Relaxed point defects in HfS2 (P-3m1)

Each is one defect in a periodic cell, named by the atoms that it adds and removes. Nearby atoms may have rearranged, and its site needn't be the most stable one. Unless it was free, the lattice is the bulk crystal's, which may come from another functional.

One S vacancy (Hf18S35, charge +2), loosely relaxed in r2SCAN+rVV10:
53
Lattice="10.8909 0 0 5.4455 9.4318 0 0 0 11.7607" pbc="T T T"
Hf 10.894 6.303 -0.001
Hf 5.448 3.115 0.117
Hf 7.297 6.311 0.142
Hf 14.499 6.308 0.124
S 3.553 2.124 1.427
S 7.358 2.122 1.41
S 9.094 5.142 1.416
S 12.696 5.158 1.428
S 10.899 8.39 1.434
S 7.184 8.454 1.409
S 14.596 8.459 1.406
S 5.448 5.239 1.497
S 1.817 1.046 4.439
S 5.449 1.047 4.44
S 9.081 1.047 4.439
S 3.631 4.188 4.444
S 7.264 4.188 4.446
S 10.895 4.184 4.434
S 5.449 7.334 4.442
S 9.075 7.333 4.438
S 12.711 7.33 4.433
Hf 1.817 3.14 5.881
Hf 5.447 3.139 5.878
Hf 9.081 3.144 5.881
Hf 3.631 6.287 5.875
Hf 7.265 6.286 5.878
Hf 10.895 6.286 5.871
Hf 5.447 9.429 5.88
Hf 9.079 9.429 5.881
Hf 12.706 9.425 5.876
S 3.631 2.091 7.32
S 7.265 2.088 7.315
S 10.893 2.091 7.317
S 5.445 5.237 7.317
S 9.082 5.24 7.317
S 12.706 5.238 7.315
S 7.265 8.381 7.319
S 10.894 8.377 7.316
S 14.523 8.381 7.317
S 9.122 1.079 10.338
S 3.738 4.259 10.284
S 7.147 4.267 10.285
S 5.452 7.196 10.285
S 1.769 1.088 10.363
S 5.442 1.076 10.35
S 10.9 4.129 10.37
S 9.064 7.327 10.361
S 12.726 7.317 10.354
Hf 8.879 3.258 11.537
Hf 5.444 9.208 11.526
Hf 2.022 3.262 11.561
Hf 12.699 9.428 11.731
Hf 9.089 9.428 11.751

One S vacancy (Hf18S35, charge +1, atomic moments summing to 0.6 μB), relaxed in r2SCAN+rVV10:
53
Lattice="10.8909 0 0 5.4455 9.4318 0 0 0 11.7607" pbc="T T T"
Hf 10.897 6.301 0.013
Hf 9.091 9.429 0.006
Hf 5.45 3.137 0.102
Hf 7.276 6.297 0.125
Hf 14.517 6.298 0.108
S 3.562 2.111 1.431
S 7.354 2.111 1.419
S 9.089 5.143 1.409
S 12.689 5.169 1.43
S 7.181 8.445 1.403
S 10.897 8.387 1.448
S 14.59 8.46 1.414
S 5.45 5.239 1.521
S 1.814 1.046 4.439
S 5.448 1.05 4.438
S 9.084 1.049 4.434
S 3.631 4.184 4.446
S 7.266 4.186 4.445
S 10.893 4.182 4.441
S 5.45 7.341 4.444
S 9.075 7.335 4.442
S 12.713 7.336 4.44
Hf 3.633 0.002 5.877
Hf 7.265 0.004 5.872
Hf 10.891 0.003 5.88
Hf 1.818 3.137 5.882
Hf 5.45 3.141 5.875
Hf 9.077 3.136 5.88
Hf 3.636 6.284 5.872
Hf 7.262 6.283 5.873
Hf 10.894 6.285 5.872
S 3.635 2.094 7.317
S 7.261 2.092 7.316
S 10.893 2.095 7.317
S 5.448 5.235 7.31
S 9.08 5.235 7.31
S 12.708 5.237 7.31
S 7.263 8.382 7.31
S 10.897 8.384 7.305
S 14.521 8.381 7.309
S 5.443 1.072 10.345
S 9.106 1.07 10.326
S 3.74 4.258 10.277
S 7.154 4.261 10.273
S 5.451 7.206 10.273
S 12.724 7.322 10.349
S 1.771 1.092 10.377
S 10.903 4.125 10.385
S 9.074 7.334 10.366
Hf 8.874 3.247 11.541
Hf 5.436 9.212 11.524
Hf 2.036 3.269 11.582
Hf 12.697 9.426 11.75

One Hf vacancy (Hf17S36, charge -4), relaxed in r2SCAN+rVV10:
53
Lattice="10.8909 0 0 5.4455 9.4318 0 0 0 11.7607" pbc="T T T"
Hf 10.89 6.285 0.073
S 3.648 2.101 1.43
S 7.248 2.103 1.435
S 5.45 5.222 1.434
S 9.057 5.228 1.39
S 12.731 5.225 1.389
S 10.891 8.405 1.393
S 10.895 2.204 1.478
S 7.34 8.338 1.464
S 14.455 8.343 1.466
S 1.817 1.049 4.446
S 9.074 1.05 4.446
S 10.893 4.181 4.439
S 5.446 7.337 4.442
S 9.067 7.342 4.434
S 12.716 7.342 4.433
S 5.447 1.059 4.455
S 3.637 4.187 4.454
S 7.254 4.186 4.454
Hf 10.892 6.29 5.837
Hf 0 0 5.875
Hf 3.63 0.001 5.875
Hf 7.262 0.001 5.875
Hf 1.816 3.144 5.883
Hf 5.444 3.141 5.916
Hf 9.076 3.145 5.881
Hf 3.632 6.285 5.868
Hf 7.26 6.284 5.87
S 3.622 2.089 7.32
S 7.269 2.09 7.318
S 10.891 2.095 7.308
S 5.444 5.25 7.314
S 9.082 5.243 7.296
S 12.7 5.243 7.296
S 7.262 8.381 7.302
S 10.891 8.373 7.295
S 14.519 8.382 7.303
S 5.451 1.02 10.349
S 1.888 1.086 10.276
S 9.001 1.089 10.279
S 10.892 4.204 10.306
S 5.447 7.224 10.263
S 9.093 7.323 10.306
S 12.693 7.325 10.312
S 3.611 4.203 10.351
S 7.283 4.198 10.352
Hf 1.75 3.021 11.748
Hf 5.45 3.142 11.668
Hf 7.191 6.407 11.749
Hf 8.94 9.428 11.749
Hf 9.15 3.02 11.753
Hf 3.701 6.409 11.754
Hf 12.846 9.43 11.753

One Hf vacancy (Hf17S36, charge -2, atomic moments summing to 1.3 μB), loosely relaxed in r2SCAN+rVV10:
53
Lattice="10.8909 0 0 5.4455 9.4318 0 0 0 11.7607" pbc="T T T"
Hf 9.12 3.079 0.016
Hf 10.897 6.292 0.025
Hf 12.648 3.103 0.088
Hf 9.011 9.401 0.073
S 14.508 8.371 1.349
S 7.247 2.084 1.424
S 5.434 5.232 1.413
S 9.07 5.245 1.421
S 12.741 5.292 1.427
S 7.298 8.352 1.426
S 10.942 8.386 1.427
S 3.657 2.107 1.466
S 10.888 2.165 1.457
S 1.814 1.046 4.44
S 5.446 1.05 4.449
S 9.079 1.046 4.437
S 3.631 4.19 4.449
S 7.26 4.189 4.446
S 10.892 4.187 4.44
S 5.448 7.339 4.437
S 9.073 7.336 4.441
S 12.713 7.338 4.437
Hf 0 -0.001 5.872
Hf 7.266 0.001 5.873
Hf 1.812 3.138 5.872
Hf 5.446 3.145 5.885
Hf 9.077 3.139 5.872
Hf 3.637 6.29 5.873
Hf 7.258 6.288 5.873
Hf 10.892 6.285 5.862
Hf 9.073 9.43 5.872
S 3.627 2.092 7.309
S 7.264 2.093 7.307
S 10.89 2.092 7.307
S 5.445 5.24 7.308
S 9.077 5.239 7.299
S 12.708 5.239 7.296
S 7.259 8.382 7.306
S 10.893 8.382 7.296
S 14.524 8.383 7.305
S 5.396 1.042 10.323
S 9.031 1.08 10.316
S 3.598 4.137 10.322
S 7.274 4.184 10.328
S 10.902 4.199 10.336
S 5.452 7.247 10.283
S 9.094 7.341 10.324
S 12.681 7.322 10.278
S 1.85 1.071 10.382
Hf 7.328 0.021 11.678
Hf 5.446 3.14 11.723
Hf 3.687 6.331 11.663
Hf 7.223 6.351 11.74

One Hf vacancy (Hf17S36, charge -3, atomic moments summing to 0.6 μB), loosely relaxed in r2SCAN+rVV10:
53
Lattice="10.8909 0 0 5.4455 9.4318 0 0 0 11.7607" pbc="T T T"
Hf 9.155 3.029 0.026
Hf 1.773 3.056 0.008
Hf 10.869 6.279 0.046
Hf 12.812 9.417 0.01
S 3.655 2.101 1.436
S 7.252 2.098 1.448
S 5.45 5.228 1.426
S 9.055 5.245 1.397
S 12.716 5.231 1.407
S 7.314 8.365 1.422
S 10.873 8.394 1.408
S 10.908 2.166 1.461
S 14.432 8.329 1.468
S 1.817 1.045 4.443
S 9.074 1.047 4.444
S 5.448 1.053 4.447
S 3.635 4.19 4.45
S 7.259 4.189 4.445
S 10.891 4.188 4.442
S 5.448 7.337 4.44
S 9.069 7.338 4.438
S 12.711 7.339 4.441
Hf 3.632 0 5.872
Hf 7.261 -0.001 5.875
Hf 1.815 3.14 5.875
Hf 5.448 3.142 5.893
Hf 9.074 3.142 5.875
Hf 3.634 6.289 5.872
Hf 7.259 6.285 5.872
Hf 10.89 6.29 5.855
Hf 5.445 9.431 5.873
S 3.628 2.092 7.308
S 7.265 2.092 7.311
S 10.889 2.093 7.305
S 5.445 5.241 7.308
S 9.078 5.24 7.3
S 12.704 5.24 7.297
S 7.262 8.382 7.301
S 10.891 8.379 7.301
S 14.519 8.384 7.305
S 5.468 1.033 10.336
S 1.913 1.101 10.277
S 9.024 1.067 10.318
S 3.623 4.196 10.338
S 7.284 4.181 10.349
S 10.894 4.199 10.318
S 5.434 7.257 10.28
S 9.09 7.334 10.296
S 12.685 7.327 10.313
Hf 3.532 0.012 11.739
Hf 5.469 3.147 11.699
Hf 7.187 6.401 11.717
Hf 14.569 6.376 11.741

One Hf vacancy (Hf17S36, charge -1, atomic moments summing to 1.9 μB), loosely relaxed in r2SCAN+rVV10:
53
Lattice="10.8909 0 0 5.4455 9.4318 0 0 0 11.7607" pbc="T T T"
Hf 9.099 3.102 0.01
Hf 12.676 3.109 0.041
Hf 10.89 6.287 0.002
Hf 9.041 9.42 0.021
S 3.652 2.097 1.446
S 7.243 2.096 1.437
S 10.891 2.089 1.382
S 5.444 5.228 1.42
S 9.074 5.244 1.43
S 12.722 5.257 1.433
S 7.268 8.382 1.374
S 10.906 8.387 1.437
S 14.537 8.393 1.353
S 1.815 1.047 4.44
S 9.077 1.047 4.437
S 3.634 4.187 4.45
S 7.255 4.187 4.45
S 10.892 4.184 4.434
S 5.446 7.337 4.437
S 9.069 7.338 4.438
S 12.715 7.338 4.432
S 5.445 1.054 4.451
Hf -0.001 -0.001 5.872
Hf 3.629 0 5.875
Hf 7.263 0 5.872
Hf 1.814 3.14 5.874
Hf 5.445 3.144 5.889
Hf 9.078 3.14 5.871
Hf 3.634 6.287 5.873
Hf 7.257 6.287 5.876
Hf 10.892 6.285 5.859
S 3.623 2.091 7.317
S 7.266 2.092 7.311
S 10.89 2.093 7.308
S 5.444 5.243 7.315
S 9.08 5.241 7.296
S 12.704 5.241 7.297
S 7.259 8.382 7.308
S 10.892 8.377 7.296
S 14.521 8.381 7.306
S 5.435 1.045 10.309
S 3.62 4.17 10.316
S 7.269 4.186 10.316
S 10.897 4.203 10.327
S 9.1 7.331 10.309
S 12.689 7.331 10.299
S 1.811 1.039 10.386
S 9.067 1.051 10.366
S 5.451 7.338 10.363
Hf 7.301 0.008 11.725
Hf 5.454 3.144 11.745
Hf 3.663 6.319 11.707
Hf 7.245 6.326 11.737

One interstitial S atom (Hf18S37, charge -2), relaxed in r2SCAN+rVV10:
55
Lattice="10.8909 0 0 5.4455 9.4318 0 0 0 11.7607" pbc="T T T"
Hf 10.892 0.007 0.538
S 3.637 2.106 1.332
S 7.258 2.105 1.342
S 5.447 5.233 1.343
S 9.084 5.249 1.326
S 12.689 5.25 1.321
S 10.888 8.368 1.326
S 10.903 2.45 1.391
S 7.549 8.233 1.404
S 14.225 8.216 1.408
S 10.864 0.03 2.936
S 2.119 1.205 4.462
S 8.776 1.209 4.485
S 3.656 4.183 4.543
S 7.257 4.187 4.548
S 10.892 4.197 4.531
S 5.448 6.998 4.472
S 9.086 7.329 4.535
S 12.705 7.332 4.542
S 5.453 1.065 4.552
Hf 0.001 0.001 5.334
Hf 10.895 6.281 5.934
Hf 3.636 0.005 5.992
Hf 7.264 0.007 6.007
Hf 1.836 3.138 5.974
Hf 5.45 3.142 5.992
Hf 9.066 3.139 5.99
Hf 3.643 6.29 5.994
Hf 7.259 6.281 5.992
S 10.9 1.935 7.178
S 7.123 8.465 7.186
S 14.667 8.462 7.204
S 9.089 5.241 7.404
S 12.706 5.232 7.393
S 10.89 8.374 7.403
S 3.639 2.102 7.452
S 7.257 2.106 7.459
S 5.453 5.233 7.45
S 5.448 1.055 10.238
S 3.642 4.201 10.233
S 7.254 4.199 10.234
S 10.885 4.205 10.179
S 9.077 7.333 10.184
S 12.701 7.335 10.181
S 1.675 0.967 10.428
S 9.218 0.968 10.447
S 5.445 7.503 10.454
Hf 12.702 3.143 11.627
Hf 9.085 3.152 11.644
Hf 10.892 6.292 11.639
Hf 14.511 6.294 11.65
Hf 9.073 9.426 11.64
Hf 12.708 9.427 11.649
Hf 5.45 3.149 11.699
Hf 7.271 6.296 11.653

One interstitial S atom (Hf18S37, charge -1, atomic moments summing to 0.7 μB), relaxed in r2SCAN+rVV10:
55
Lattice="10.8909 0 0 5.4455 9.4318 0 0 0 11.7607" pbc="T T T"
Hf 0.156 0.088 0.458
S 3.773 2.176 1.355
S 7.409 2.187 1.376
S 11.072 2.481 1.408
S 5.601 5.317 1.378
S 9.223 5.324 1.359
S 12.839 5.323 1.354
S 7.684 8.348 1.408
S 11.035 8.454 1.353
S 14.408 8.325 1.471
S 16.312 9.409 2.918
S 1.919 1.105 4.399
S 5.307 0.984 4.519
S 8.66 1.096 4.466
S 3.501 4.114 4.521
S 7.121 4.115 4.52
S 10.74 4.123 4.497
S 5.275 6.948 4.471
S 8.933 7.247 4.502
S 12.569 7.259 4.52
Hf 16.184 9.346 5.401
Hf 5.296 3.063 5.947
Hf 12.562 3.085 5.939
Hf 10.747 6.21 5.892
Hf 8.949 9.345 5.949
Hf 8.916 3.069 5.972
Hf 7.111 6.194 5.976
Hf 14.375 6.215 5.999
Hf 12.561 9.352 5.989
S 10.758 1.868 7.172
S 6.992 8.387 7.177
S 14.505 8.382 7.223
S 3.483 2.017 7.391
S 7.117 2.031 7.418
S 5.315 5.151 7.422
S 8.954 5.171 7.379
S 12.546 5.15 7.371
S 10.736 8.294 7.374
S 11.025 4.282 10.217
S 9.224 7.404 10.217
S 12.857 7.42 10.241
S 5.605 1.146 10.259
S 3.797 4.283 10.266
S 7.39 4.267 10.262
S 1.838 1.057 10.408
S 9.347 1.053 10.455
S 5.585 7.564 10.46
Hf 3.781 0.085 11.643
Hf 1.966 3.223 11.638
Hf 7.39 0.094 11.681
Hf 5.596 3.227 11.747
Hf 9.231 3.243 11.668
Hf 3.778 6.349 11.692
Hf 7.429 6.371 11.667
Hf 11.047 6.375 11.689

One interstitial Hf atom (Hf19S36, charge +4), relaxed in r2SCAN+rVV10:
55
Lattice="10.8909 0 0 5.4455 9.4318 0 0 0 11.7607" pbc="T T T"
Hf 10.885 6.284 0.004
Hf 5.444 3.144 0.117
S 10.889 2.001 1.389
S 9.055 5.23 1.427
S 12.723 5.235 1.426
S 7.178 8.431 1.386
S 10.895 8.404 1.421
S 14.601 8.432 1.39
S 3.602 2.078 1.461
S 7.293 2.076 1.456
S 5.447 5.276 1.46
Hf 0.001 0.002 2.936
S 5.443 1.035 4.448
S 3.618 4.197 4.443
S 7.282 4.202 4.447
S 10.898 4.159 4.411
S 9.049 7.362 4.419
S 12.741 7.358 4.422
S 1.74 1.003 4.48
S 9.165 1.007 4.49
S 5.453 7.432 4.483
Hf 10.893 6.287 5.76
Hf 5.449 3.149 5.87
Hf 9.084 3.217 5.91
Hf 12.711 3.206 5.906
Hf 14.468 6.244 5.911
Hf 7.326 6.257 5.91
Hf 9.131 9.411 5.918
Hf 12.636 9.408 5.917
Hf 10.889 0 6.275
S 3.61 2.092 7.287
S 7.288 2.092 7.285
S 5.451 5.267 7.282
S 9.119 5.265 7.317
S 12.669 5.263 7.31
S 10.893 8.336 7.316
S 10.899 2.174 7.392
S 7.331 8.349 7.393
S 14.456 8.343 7.386
S 1.882 1.089 10.243
S 9.013 1.086 10.239
S 5.443 7.262 10.241
S 5.445 1.098 10.318
S 3.674 4.17 10.323
S 7.22 4.172 10.322
S 12.727 7.345 10.35
S 9.054 7.353 10.35
S 10.894 4.164 10.354
Hf 0.008 0.004 11.359
Hf 3.696 0.034 11.719
Hf 7.207 0.03 11.715
Hf 1.879 3.184 11.723
Hf 9.014 3.177 11.724
Hf 3.632 6.229 11.726
Hf 7.258 6.226 11.725

One interstitial Hf atom (Hf19S36, charge +3, atomic moments summing to 0.6 μB), relaxed in r2SCAN+rVV10:
55
Lattice="10.8909 0 0 5.4455 9.4318 0 0 0 11.7607" pbc="T T T"
Hf 10.887 6.287 0.016
Hf 5.447 3.145 0.109
S 10.895 2.044 1.415
S 9.055 5.228 1.429
S 12.719 5.235 1.429
S 7.218 8.419 1.413
S 10.893 8.398 1.426
S 14.567 8.417 1.418
S 3.605 2.08 1.459
S 7.293 2.078 1.459
S 5.45 5.278 1.458
Hf 0.002 0.002 2.937
S 5.45 1.038 4.449
S 3.62 4.203 4.446
S 7.287 4.207 4.444
S 10.891 4.158 4.413
S 9.047 7.357 4.416
S 12.735 7.354 4.413
S 1.773 1.018 4.456
S 9.123 1.016 4.46
S 5.446 7.392 4.458
Hf 10.894 6.289 5.764
Hf 5.454 3.151 5.858
Hf 9.078 3.197 5.908
Hf 12.711 3.191 5.898
Hf 7.313 6.263 5.91
Hf 14.469 6.261 5.912
Hf 9.123 9.413 5.907
Hf 12.655 9.404 5.911
Hf 10.886 0.001 6.163
S 3.623 2.097 7.286
S 7.279 2.084 7.288
S 5.443 5.263 7.285
S 9.115 5.26 7.308
S 12.668 5.259 7.304
S 10.892 8.339 7.308
S 10.894 2.152 7.372
S 7.309 8.356 7.373
S 14.477 8.355 7.379
S 1.864 1.082 10.257
S 5.449 1.095 10.326
S 9.031 1.079 10.261
S 3.674 4.177 10.33
S 7.226 4.176 10.327
S 5.446 7.282 10.263
S 12.718 7.341 10.347
S 9.063 7.35 10.344
S 10.896 4.173 10.35
Hf 0.007 0.003 11.472
Hf 3.687 0.029 11.724
Hf 7.218 0.023 11.727
Hf 1.871 3.178 11.723
Hf 9.026 3.171 11.724
Hf 3.627 6.245 11.736
Hf 7.264 6.239 11.726

S in place of one Hf atom (Hf17S37, charge -2), loosely relaxed in r2SCAN+rVV10:
54
Lattice="10.8909 0 0 5.4455 9.4318 0 0 0 11.7607" pbc="T T T"
Hf 9.169 3.094 0.038
Hf 10.856 6.273 0
Hf 7.256 6.402 0.038
Hf 14.432 6.321 0.242
Hf 12.689 9.355 0.247
S 10.914 2.097 1.311
S 7.266 8.416 1.31
S 3.655 2.116 1.423
S 9.05 5.23 1.411
S 7.279 2.14 1.465
S 5.489 5.247 1.458
S 12.623 5.179 1.475
S 10.798 8.345 1.479
S 14.317 8.269 1.686
S 1.817 1.047 4.437
S 5.454 1.046 4.441
S 9.074 1.05 4.449
S 3.635 4.202 4.442
S 10.887 4.191 4.443
S 5.448 7.334 4.449
S 9.073 7.337 4.443
S 7.265 4.197 4.452
S 12.705 7.334 4.457
Hf 0.002 0.001 5.866
Hf 3.634 0.002 5.877
Hf 1.823 3.144 5.866
Hf 5.446 3.142 5.875
Hf 9.082 3.141 5.883
Hf 7.261 6.295 5.879
Hf 10.891 6.289 5.87
Hf 14.515 6.294 5.88
Hf 12.703 9.428 5.879
S 3.634 2.1 7.293
S 7.259 2.093 7.31
S 10.899 2.088 7.308
S 5.447 5.238 7.307
S 9.078 5.238 7.307
S 12.707 5.232 7.308
S 7.261 8.392 7.312
S 10.885 8.382 7.312
S 14.521 8.385 7.304
S 2.206 1.263 10.136
S 8.979 0.918 10.268
S 7.28 4.214 10.328
S 10.88 4.203 10.29
S 5.29 7.345 10.261
S 9.085 7.328 10.291
S 5.582 1.037 10.373
S 3.68 4.323 10.374
S 12.708 7.34 10.425
S 16.086 9.301 10.994
Hf 3.596 0.049 11.699
Hf 1.843 3.084 11.692
Hf 5.481 3.168 11.7

S in place of one Hf atom (Hf17S37, charge -1, atomic moments summing to 0.7 μB), loosely relaxed in r2SCAN+rVV10:
54
Lattice="10.8909 0 0 5.4455 9.4318 0 0 0 11.7607" pbc="T T T"
Hf 9.158 3.112 0.064
Hf 7.275 6.379 0.062
Hf 14.428 6.287 0.181
Hf 12.656 9.362 0.177
S 7.274 8.412 1.348
S 3.663 2.116 1.407
S 7.264 2.117 1.441
S 10.911 2.107 1.362
S 5.465 5.241 1.437
S 9.062 5.235 1.428
S 12.632 5.2 1.467
S 10.82 8.345 1.467
S 14.413 8.327 1.536
S 1.821 1.054 4.429
S 5.449 1.058 4.441
S 9.074 1.054 4.432
S 3.637 4.194 4.441
S 7.263 4.195 4.441
S 10.891 4.192 4.438
S 5.448 7.336 4.433
S 9.075 7.34 4.436
S 12.705 7.338 4.443
Hf 0.002 0.005 5.85
Hf 3.63 0.004 5.869
Hf 7.262 0.004 5.868
Hf 1.819 3.144 5.869
Hf 5.451 3.15 5.879
Hf 9.079 3.143 5.871
Hf 3.632 6.292 5.868
Hf 7.261 6.293 5.869
Hf 10.888 6.289 5.871
S 3.636 2.101 7.298
S 7.265 2.096 7.31
S 10.893 2.093 7.299
S 5.448 5.249 7.31
S 9.074 5.24 7.301
S 12.708 5.241 7.3
S 7.257 8.39 7.297
S 10.891 8.387 7.301
S 14.524 8.387 7.292
S 2.001 1.15 10.203
S 9.103 0.9 10.321
S 5.532 1.028 10.347
S 7.3 4.221 10.336
S 10.872 4.19 10.303
S 9.069 7.325 10.298
S 5.334 7.439 10.316
S 3.65 4.28 10.353
S 12.693 7.33 10.383
S 16.15 9.324 11.253
Hf 3.586 0.028 11.727
Hf 1.814 3.084 11.729
Hf 5.487 3.169 11.69
Hf 10.86 6.274 11.736

Hf in place of one S atom (Hf19S35, charge +4), loosely relaxed in r2SCAN+rVV10:
54
Lattice="10.8909 0 0 5.4455 9.4318 0 0 0 11.7607" pbc="T T T"
Hf 5.464 3.179 0.115
Hf 7.279 6.337 0.13
Hf 14.535 6.339 0.113
S 9.119 5.183 1.428
S 12.669 5.2 1.445
S 10.897 8.419 1.429
S 7.19 8.522 1.426
S 14.597 8.531 1.442
S 3.534 2.128 1.455
S 7.385 2.13 1.453
S 5.456 5.282 1.536
Hf 10.884 2.013 2.915
S 5.448 1.03 4.347
S 1.749 1.06 4.307
S 9.14 1.055 4.306
S 10.899 4.052 4.27
S 9.074 7.314 4.33
S 12.713 7.31 4.334
S 3.598 4.148 4.404
S 7.298 4.147 4.402
S 5.447 7.356 4.408
Hf 10.891 6.319 5.745
Hf 5.447 3.139 5.8
Hf 3.647 6.253 5.792
Hf 7.245 6.251 5.784
Hf 9.133 9.372 5.773
Hf 12.642 9.366 5.782
Hf 9.014 3.149 5.973
Hf 1.877 3.154 5.974
Hf 5.442 9.329 5.998
S 3.642 2.014 7.242
S 7.257 2.011 7.243
S 5.446 5.219 7.242
S 9.129 5.252 7.229
S 12.658 5.255 7.232
S 10.891 8.343 7.212
S 7.322 8.377 7.246
S 10.894 2.074 7.28
S 14.463 8.378 7.251
S 1.826 1.102 10.28
S 9.072 1.09 10.269
S 10.905 4.216 10.291
S 5.44 7.291 10.339
S 5.452 1.134 10.363
S 3.705 4.263 10.363
S 7.191 4.254 10.351
S 9.046 7.352 10.364
S 12.752 7.352 10.363
Hf 1.894 3.227 11.607
Hf 9.024 3.223 11.588
Hf 5.456 9.409 11.559
Hf 3.651 0.037 11.748
Hf 7.264 0.036 11.752
Hf 10.905 6.334 11.753

Hf in place of one S atom (Hf19S35, charge +6), loosely relaxed in r2SCAN+rVV10:
54
Lattice="10.8909 0 0 5.4455 9.4318 0 0 0 11.7607" pbc="T T T"
Hf 5.443 3.145 0.169
Hf 7.271 6.311 0.202
Hf 14.507 6.311 0.17
S 3.448 2.146 1.398
S 7.442 2.139 1.386
S 9.131 5.074 1.39
S 12.651 5.087 1.397
S 10.89 8.399 1.405
S 7.125 8.55 1.387
S 14.64 8.546 1.383
S 5.438 5.252 1.576
Hf 10.911 2.054 3.215
S 5.443 1.021 4.423
S 1.783 1.07 4.4
S 9.133 1.07 4.379
S 10.908 4.096 4.385
S 9.097 7.341 4.416
S 12.694 7.332 4.41
S 3.577 4.142 4.468
S 7.317 4.145 4.464
S 5.449 7.392 4.462
Hf 5.448 3.149 5.845
Hf 3.647 6.266 5.83
Hf 7.249 6.264 5.823
Hf 10.893 6.355 5.867
Hf 9.154 9.375 5.898
Hf 12.621 9.369 5.888
Hf 1.909 3.184 6.108
Hf 8.991 3.18 6.095
Hf 5.446 9.319 6.103
S 3.667 2.032 7.342
S 7.242 2.026 7.328
S 10.894 2.084 7.343
S 5.448 5.233 7.273
S 9.114 5.279 7.322
S 12.677 5.286 7.328
S 7.32 8.371 7.331
S 10.899 8.361 7.348
S 14.464 8.376 7.326
S 1.789 1.079 10.263
S 9.085 1.072 10.252
S 10.888 4.177 10.266
S 3.803 4.308 10.279
S 7.074 4.323 10.286
S 5.452 7.126 10.285
S 5.436 1.137 10.371
S 9.012 7.314 10.381
S 12.763 7.307 10.372
Hf 2.016 3.278 11.413
Hf 8.868 3.273 11.401
Hf 5.438 9.212 11.388
Hf 3.638 0.006 11.723
Hf 7.242 0.004 11.713
Hf 10.887 6.313 11.73

Hf in place of one S atom (Hf19S35, charge -2, atomic moments summing to 1.2 μB), loosely relaxed in r2SCAN+rVV10:
54
Lattice="10.8909 0 0 5.4455 9.4318 0 0 0 11.7607" pbc="T T T"
Hf 3.626 0.03 0.003
Hf 7.264 0.024 0.023
Hf 10.893 6.326 0.016
Hf 5.471 3.187 0.066
Hf 7.256 6.32 0.073
Hf 14.545 6.338 0.058
S 3.586 2.113 1.48
S 7.313 2.116 1.483
S 9.09 5.235 1.464
S 12.684 5.248 1.476
S 5.439 5.267 1.506
S 10.885 8.411 1.452
S 7.233 8.451 1.464
S 14.542 8.453 1.479
Hf 10.825 2.013 3.065
S 10.959 4.16 4.239
S 5.449 1.043 4.346
S 9.009 0.977 4.257
S 1.844 1.071 4.264
S 7.272 4.177 4.343
S 5.458 7.32 4.348
S 9.067 7.312 4.325
S 12.724 7.309 4.343
S 3.626 4.166 4.396
Hf 9.109 3.084 5.74
Hf 7.309 0.007 5.785
Hf 10.875 0.008 5.758
Hf 5.501 3.108 5.789
Hf 7.27 6.266 5.838
Hf 10.877 6.274 5.756
Hf 14.53 6.315 5.784
Hf 9.101 9.382 5.778
Hf 1.862 3.139 5.89
S 3.627 2.037 7.231
S 7.259 2.086 7.249
S 10.879 2.065 7.233
S 5.442 5.214 7.234
S 9.08 5.202 7.217
S 12.669 5.225 7.223
S 10.876 8.337 7.206
S 7.256 8.362 7.224
S 14.526 8.345 7.254
S 9.083 1.091 10.346
S 7.259 4.209 10.349
S 5.441 7.378 10.328
S 9.059 7.361 10.347
S 1.809 1.107 10.355
S 5.458 1.1 10.363
S 3.661 4.235 10.365
S 10.905 4.216 10.352
S 12.723 7.369 10.353
Hf 1.88 3.225 11.74
Hf 9.061 3.202 11.729
Hf 5.447 9.429 11.717

Hf in place of one S atom (Hf19S35, charge +5, atomic moments summing to 0.5 μB), loosely relaxed in r2SCAN+rVV10:
54
Lattice="10.8909 0 0 5.4455 9.4318 0 0 0 11.7607" pbc="T T T"
Hf 5.461 3.184 0.129
Hf 7.284 6.351 0.146
Hf 14.527 6.352 0.126
S 3.516 2.162 1.417
S 7.412 2.16 1.408
S 9.123 5.167 1.393
S 12.681 5.183 1.408
S 10.903 8.436 1.406
S 7.171 8.553 1.391
S 14.624 8.56 1.398
S 5.455 5.292 1.534
Hf 10.885 1.99 3.041
S 1.762 1.04 4.337
S 9.126 1.037 4.336
S 10.898 4.045 4.294
S 5.443 1.009 4.375
S 3.586 4.129 4.419
S 7.304 4.129 4.418
S 9.078 7.311 4.353
S 12.706 7.305 4.356
S 5.444 7.36 4.424
Hf 5.444 3.13 5.807
Hf 3.645 6.24 5.798
Hf 7.243 6.24 5.789
Hf 10.888 6.316 5.776
Hf 12.63 9.349 5.825
Hf 9.138 9.354 5.82
Hf 1.888 3.147 6.017
Hf 9.001 3.144 6.016
Hf 5.44 9.306 6.047
S 5.445 5.21 7.245
S 3.65 2.007 7.274
S 7.246 2.003 7.271
S 10.893 2.066 7.3
S 9.121 5.247 7.254
S 12.659 5.25 7.256
S 10.889 8.327 7.261
S 7.319 8.353 7.279
S 14.459 8.356 7.28
S 1.816 1.12 10.267
S 9.087 1.109 10.251
S 5.454 1.16 10.347
S 10.907 4.214 10.28
S 3.755 4.307 10.304
S 7.145 4.31 10.298
S 5.454 7.242 10.29
S 12.765 7.358 10.35
S 9.041 7.361 10.356
Hf 1.974 3.281 11.512
Hf 8.94 3.279 11.487
Hf 5.455 9.328 11.46
Hf 3.658 0.047 11.719
Hf 7.257 0.045 11.713
Hf 10.906 6.35 11.73
